Relaxed structures from a DFT study of a free-standing 1.73 nm diameter [100] nanowire of Al3Sc (Pm-3m); 56 atoms per repeat

They can include metastable forms, forms that only their symmetry keeps from distorting, and reference structures, such as a clean host or a free molecule. Many lattices were held, and may come from another functional.

A wire (42 Al and 14 Sc atoms), relaxed in PBEsol:
56
Lattice="4.0866 0 0 0 28.1 0 0 -14.05 24.3353" pbc="T F F"
Al 0 4.451 5.033
Al 2.043 6.458 5.029
Al 0 8.476 5.016
Al 2.043 2.679 5.15
Al 2.043 10.26 5.173
Sc 0 2.425 7.143
Sc 0 6.454 7.109
Sc 0 10.445 7.145
Al 2.043 4.468 7.167
Al 2.043 8.423 7.162
Al 2.043 12.461 7.198
Al 2.043 0.429 7.407
Al 0 12.671 8.995
Al 0 4.435 9.148
Al 2.043 6.447 9.147
Al 0 8.468 9.148
Al 2.043 10.49 9.142
Al 2.043 14.523 9.106
Al 0 0.315 9.17
Al 2.043 2.455 9.182
Sc 0 10.498 11.138
Al 2.043 12.581 11.097
Sc 0 14.617 11.132
Al 2.043 0.31 11.174
Sc 0 2.402 11.159
Al 2.043 4.419 11.181
Sc 0 6.443 11.159
Al 2.043 8.477 11.181
Al 0 12.546 13.133
Al 0 0.292 13.171
Al 2.043 2.349 13.168
Al 0 4.423 13.177
Al 2.043 6.456 13.199
Al 0 8.477 13.182
Al 2.043 10.521 13.169
Al 2.043 14.486 13.187
Al 2.043 0.301 15.148
Sc 0 2.431 15.143
Sc 0 14.51 15.149
Al 2.043 4.417 15.209
Sc 0 6.445 15.212
Al 2.043 8.479 15.217
Sc 0 10.478 15.165
Al 2.043 12.562 15.248
Al 0 0.346 17.104
Al 2.043 2.289 17.208
Al 0 4.416 17.225
Al 0 8.469 17.24
Al 0 12.559 17.231
Al 2.043 6.445 17.273
Al 2.043 10.564 17.254
Sc 0 2.381 19.141
Al 2.043 4.376 19.181
Al 2.043 8.491 19.189
Sc 0 10.477 19.191
Sc 0 6.434 19.282

A wire (42 Al and 14 Sc atoms), relaxed in r2SCAN:
56
Lattice="4.0866 0 0 0 28.1 0 0 -14.05 24.3353" pbc="T F F"
Al 0 4.444 5.022
Al 2.043 6.458 5.022
Al 0 8.471 4.999
Al 2.043 2.696 5.115
Al 2.043 10.236 5.14
Sc 0 2.396 7.123
Sc 0 6.453 7.101
Sc 0 10.457 7.126
Al 2.043 4.451 7.162
Al 2.043 8.431 7.157
Al 2.043 12.471 7.2
Al 2.043 0.39 7.42
Al 0 12.701 8.974
Al 0 4.423 9.144
Al 2.043 6.445 9.144
Al 0 8.474 9.145
Al 2.043 10.499 9.133
Al 2.043 14.538 9.086
Al 0 0.296 9.16
Al 2.043 2.434 9.173
Sc 0 10.52 11.134
Al 2.043 12.616 11.089
Sc 0 14.673 11.116
Al 2.043 0.297 11.165
Sc 0 2.384 11.158
Al 2.043 4.41 11.184
Sc 0 6.443 11.158
Al 2.043 8.487 11.18
Al 0 12.579 13.132
Al 0 0.275 13.166
Al 2.043 2.328 13.174
Al 0 4.42 13.182
Al 2.043 6.456 13.203
Al 0 8.483 13.185
Al 2.043 10.54 13.169
Al 2.043 14.504 13.199
Al 2.043 0.274 15.162
Sc 0 2.423 15.152
Al 2.043 4.411 15.215
Sc 0 6.443 15.226
Al 2.043 8.484 15.222
Sc 0 10.491 15.17
Sc 0 14.551 15.174
Al 2.043 12.58 15.254
Al 0 0.309 17.093
Al 2.043 2.274 17.207
Al 0 4.405 17.243
Al 0 12.575 17.239
Al 2.043 6.438 17.293
Al 0 8.473 17.257
Al 2.043 10.572 17.261
Sc 0 2.342 19.158
Al 2.043 4.354 19.188
Al 2.043 8.5 19.191
Sc 0 10.495 19.221
Sc 0 6.429 19.323
